Relaxed structures: monolayer ZrS3 on TaS2

The learned potential PET-MAD placed the sheet on the contact. DFT then relaxed the sheet and the contact's outer planes.

The sheet on a slab of the contact (S94Ta26Zr14), relaxed in r2SCAN+rVV10:
134
Lattice="-7.2693 5.1548 0 -10.9039 -10.3096 0 0 0 32.5347" pbc="T T F"
S -14.632 -6.741 7.117
S -11.277 -6.344 7.117
S -7.922 -5.948 7.117
S -16.589 -3.965 7.117
S -13.234 -3.569 7.117
S -9.879 -3.172 7.117
S -6.524 -2.776 7.117
S -3.169 -2.379 7.117
S -11.836 -0.397 7.117
S -8.481 0 7.117
S -5.126 0.396 7.117
S -1.771 0.793 7.117
S -7.083 3.172 7.117
Ta -11.09 -8.327 8.648
Ta -16.403 -5.948 8.648
Ta -13.047 -5.551 8.648
Ta -9.692 -5.155 8.648
Ta -6.337 -4.758 8.648
Ta -15.005 -2.776 8.648
Ta -11.65 -2.379 8.648
Ta -8.294 -1.983 8.648
Ta -4.939 -1.586 8.648
Ta -1.584 -1.19 8.648
Ta -10.252 0.793 8.648
Ta -6.897 1.19 8.648
Ta -3.541 1.586 8.648
S -14.632 -6.741 10.171
S -11.277 -6.344 10.171
S -7.922 -5.948 10.171
S -16.589 -3.965 10.171
S -13.234 -3.569 10.171
S -9.879 -3.172 10.171
S -6.524 -2.776 10.171
S -3.169 -2.379 10.171
S -11.836 -0.397 10.171
S -8.481 0 10.171
S -5.126 0.396 10.171
S -1.771 0.793 10.171
S -7.083 3.172 10.171
S -14.804 -4.806 13.136
S -11.434 -4.408 13.14
S -8.061 -4.007 13.143
S -4.708 -3.607 13.133
S -8.622 1.936 13.138
S -12.779 -7.545 13.167
S -9.433 -7.135 13.173
S -13.369 -1.588 13.17
S -10.022 -1.199 13.173
S -6.663 -0.805 13.18
S -3.315 -0.406 13.176
S -5.256 2.344 13.151
S -7.248 5.117 13.159
Ta -11.007 -8.383 14.674
Ta -16.343 -5.983 14.686
Ta -13.022 -5.538 14.685
Ta -9.652 -5.125 14.685
Ta -6.278 -4.739 14.686
Ta -14.92 -2.864 14.673
Ta -11.594 -2.46 14.676
Ta -8.247 -2.06 14.679
Ta -4.871 -1.678 14.681
Ta -1.521 -1.275 14.684
Ta -10.213 0.813 14.686
Ta -6.859 1.21 14.684
Ta -3.49 1.592 14.678
S -12.77 -7.55 16.195
S -9.423 -7.135 16.182
S -14.809 -4.801 16.232
S -11.438 -4.401 16.233
S -8.063 -4.001 16.237
S -4.707 -3.605 16.249
S -13.364 -1.587 16.185
S -10.021 -1.2 16.184
S -6.666 -0.811 16.18
S -3.321 -0.412 16.184
S -8.617 1.934 16.243
S -5.248 2.339 16.222
S -7.254 5.118 16.204
S -10.132 -7.655 19.548
S -13.764 -7.638 19.543
S -17.359 -4.569 19.538
S -13.73 -4.589 19.542
S -10.102 -4.598 19.524
S -6.471 -4.588 19.497
S -13.765 -2.52 19.528
S -10.126 -2.528 19.497
S -6.488 -2.518 19.48
S -2.853 -2.496 19.491
S -10.105 0.589 19.483
S -6.463 0.605 19.49
S -2.822 0.603 19.516
S -6.491 2.675 19.519
Zr -11.931 -8.691 21.104
Zr -15.562 -3.541 21.106
Zr -11.925 -3.546 21.091
Zr -8.292 -3.545 21.07
Zr -4.662 -3.54 21.059
Zr -8.299 1.62 21.066
Zr -4.664 1.622 21.085
S -15.565 -6.116 21.997
S -11.929 -6.117 21.999
S -8.294 -6.118 21.986
S -11.929 -0.963 21.966
S -8.295 -0.962 21.955
S -4.661 -0.961 21.961
S -1.027 -0.96 21.98
S -10.102 -3.54 22.95
S -6.473 -3.539 22.934
S -10.116 1.616 22.932
S -6.487 1.617 22.945
S -10.113 -8.695 22.972
S -13.739 -3.54 22.967
S -2.851 1.616 22.962
Zr -6.471 -6.114 23.845
Zr -10.109 -0.96 23.831
Zr -6.48 -0.962 23.828
Zr -2.849 -0.964 23.84
Zr -13.748 -6.117 23.866
Zr -10.108 -6.115 23.861
Zr -6.483 4.191 23.857
S -11.925 -7.15 25.433
S -8.283 -7.146 25.424
S -15.571 -5.085 25.431
S -11.926 -5.079 25.432
S -8.283 -5.076 25.421
S -11.92 -1.992 25.409
S -8.295 -1.996 25.4
S -4.67 -2.001 25.403
S -11.918 0.079 25.407
S -8.292 0.074 25.4
S -4.668 0.069 25.406
S -1.037 0.068 25.42
S -8.308 3.152 25.417
S -4.667 3.154 25.43

The sheet on a slab of the contact (S112Ta32Zr16), relaxed in r2SCAN+rVV10:
160
Lattice="7.2693 5.1548 0 -7.2693 15.4644 0 0 0 32.7899" pbc="T T F"
S -0.454 1.826 7.186
S 2.726 2.792 7.186
S 0.454 5.047 7.186
S 3.635 6.014 7.186
S -1.817 7.303 7.186
S 1.363 8.269 7.186
S 4.543 9.236 7.186
S -4.089 9.558 7.186
S -0.909 10.524 7.186
S 2.272 11.491 7.186
S -3.18 12.78 7.186
S 0 13.746 7.186
S -5.452 15.035 7.186
S -2.272 16.001 7.186
S 0.909 16.968 7.186
S -1.363 19.223 7.186
Ta 1.363 1.396 8.754
Ta -0.909 3.651 8.754
Ta 2.272 4.618 8.754
Ta 5.452 5.584 8.754
Ta 0 6.873 8.754
Ta 3.18 7.84 8.754
Ta -2.272 9.128 8.754
Ta 0.909 10.095 8.754
Ta 4.089 11.061 8.754
Ta -4.543 11.383 8.754
Ta -1.363 12.35 8.754
Ta 1.817 13.317 8.754
Ta -3.635 14.605 8.754
Ta -0.454 15.572 8.754
Ta -2.726 17.827 8.754
Ta 0.454 18.794 8.754
S -0.454 1.826 10.313
S 2.726 2.792 10.313
S 0.454 5.047 10.313
S 3.635 6.014 10.313
S -1.817 7.303 10.313
S 1.363 8.269 10.313
S 4.543 9.236 10.313
S -4.089 9.558 10.313
S -0.909 10.524 10.313
S 2.272 11.491 10.313
S -3.18 12.78 10.313
S 0 13.746 10.313
S -5.452 15.035 10.313
S -2.272 16.001 10.313
S 0.909 16.968 10.313
S -1.363 19.223 10.313
S 0.815 3.165 13.3
S 4.017 4.152 13.284
S 7.219 5.142 13.279
S -1.424 5.443 13.298
S 1.739 6.376 13.311
S 4.904 7.334 13.303
S -0.508 8.7 13.27
S 2.669 9.656 13.271
S -2.821 10.898 13.305
S 0.377 11.884 13.289
S 3.58 12.874 13.278
S -5.057 13.176 13.303
S -1.896 14.111 13.318
S 1.269 15.066 13.307
S -4.138 16.429 13.272
S -0.963 17.387 13.277
Ta -1.018 3.606 14.84
Ta -0.115 6.9 14.845
Ta 3.058 7.853 14.834
Ta -4.655 11.338 14.842
Ta -0.573 15.583 14.841
Ta 1.315 1.31 14.864
Ta 2.205 4.517 14.851
Ta 5.397 5.476 14.851
Ta -2.325 9.037 14.867
Ta 0.843 10.04 14.863
Ta 3.989 11.05 14.854
Ta -1.434 12.255 14.855
Ta 1.761 13.205 14.856
Ta -3.748 14.632 14.854
Ta -2.794 17.776 14.863
Ta 0.356 18.782 14.858
S 0.803 3.178 16.406
S 4.011 4.157 16.438
S 7.212 5.141 16.448
S -1.415 5.44 16.39
S 1.745 6.385 16.369
S 4.896 7.338 16.377
S 2.682 9.64 16.435
S -2.833 10.906 16.408
S 0.373 11.884 16.438
S -5.049 13.172 16.396
S -1.889 14.118 16.381
S 1.262 15.067 16.384
S -0.952 17.376 16.435
S -0.501 8.692 16.459
S 3.575 12.867 16.451
S -4.133 16.427 16.46
S 1.716 2.412 19.722
S 1.691 5.499 19.722
S 5.331 5.528 19.69
S -1.933 7.559 19.693
S 1.707 7.57 19.702
S 5.353 7.597 19.749
S 1.692 10.675 19.717
S -1.947 12.71 19.701
S 1.695 12.745 19.721
S -5.566 15.806 19.717
S -1.924 15.829 19.698
S 1.718 15.826 19.73
S -1.94 17.899 19.742
S -1.953 5.489 19.753
S -1.922 10.641 19.753
S -5.585 12.741 19.753
Zr -0.113 1.381 21.288
Zr -0.118 6.543 21.285
Zr 3.519 6.542 21.282
Zr -3.749 11.698 21.301
Zr -0.117 11.703 21.293
Zr 3.513 11.704 21.291
Zr -3.749 16.843 21.291
Zr -0.119 16.848 21.299
S -0.113 3.963 22.183
S 3.519 3.963 22.182
S -3.752 9.12 22.189
S -0.116 9.119 22.183
S 3.513 9.12 22.183
S -3.747 14.272 22.189
S -0.12 14.275 22.189
S -0.118 19.428 22.188
S 1.702 1.386 23.158
S -1.933 6.544 23.156
S 1.701 6.542 23.153
S 5.334 6.54 23.154
S -1.931 11.698 23.167
S 1.7 11.696 23.161
S -1.936 16.85 23.165
S 1.7 16.851 23.167
Zr 5.335 9.119 24.048
Zr 1.701 3.966 24.052
Zr 5.334 3.966 24.055
Zr -1.932 9.118 24.056
Zr 1.701 9.117 24.054
Zr -5.569 14.274 24.057
Zr -1.934 14.274 24.062
Zr 1.701 14.273 24.059
S -0.117 2.93 25.62
S 3.516 2.932 25.625
S -0.118 5 25.619
S 3.516 5.002 25.623
S -3.75 8.082 25.625
S -0.115 8.081 25.624
S 3.52 8.082 25.62
S -3.749 10.152 25.627
S -0.115 10.151 25.626
S 3.52 10.153 25.621
S -3.753 13.24 25.63
S -0.116 13.238 25.63
S -3.753 15.31 25.628
S -0.115 15.309 25.63
S -0.119 18.396 25.627
S -0.118 20.467 25.624
